Relaxed crystal structures

Si (Cmcm), relaxed in r2SCAN:
{"group": "Cmcm", "cell": {"a": 3.83, "b": 10.719, "c": 12.685}, "sites": [["Si", "8f", 0, 0.0287, 0.0906], ["Si", "8f", 0, 0.2427, 0.0549], ["Si", "8f", 0, 0.4287, 0.1573]]}

Si (P43212), relaxed in r2SCAN:
{"group": "P4_32_12", "cell": {"a": 5.67, "c": 6.852}, "sites": [["Si", "4a", 0.0795, 0.0795, 0], ["Si", "8b", 0.1646, 0.3732, 0.236]]}

Si (P6122), relaxed in r2SCAN:
{"group": "P6_122", "cell": {"a": 5.457, "c": 5.093}, "sites": [["Si", "6b", 0.2323, 0.4646, 0.25]]}

Si (P41212), relaxed in r2SCAN:
{"group": "P4_12_12", "cell": {"a": 8.871, "c": 5.237}, "sites": [["Si", "4a", 0.2989, 0.2989, 0], ["Si", "8b", 0.0689, 0.3611, 0.2001], ["Si", "8b", 0.9755, 0.1506, 0.4205]]}

Si (P63/mmc), relaxed in r2SCAN:
{"group": "P6_3/mmc", "cell": {"a": 3.833, "c": 6.341}, "sites": [["Si", "4f", "1/3", "2/3", 0.0631]]}

Si (P42/mnm), relaxed in r2SCAN:
{"group": "P4_2/mnm", "cell": {"a": 5.362, "c": 9.601}, "sites": [["Si", "4d", 0, 0.5, 0.25], ["Si", "8j", 0.1561, 0.1561, 0.1236]]}
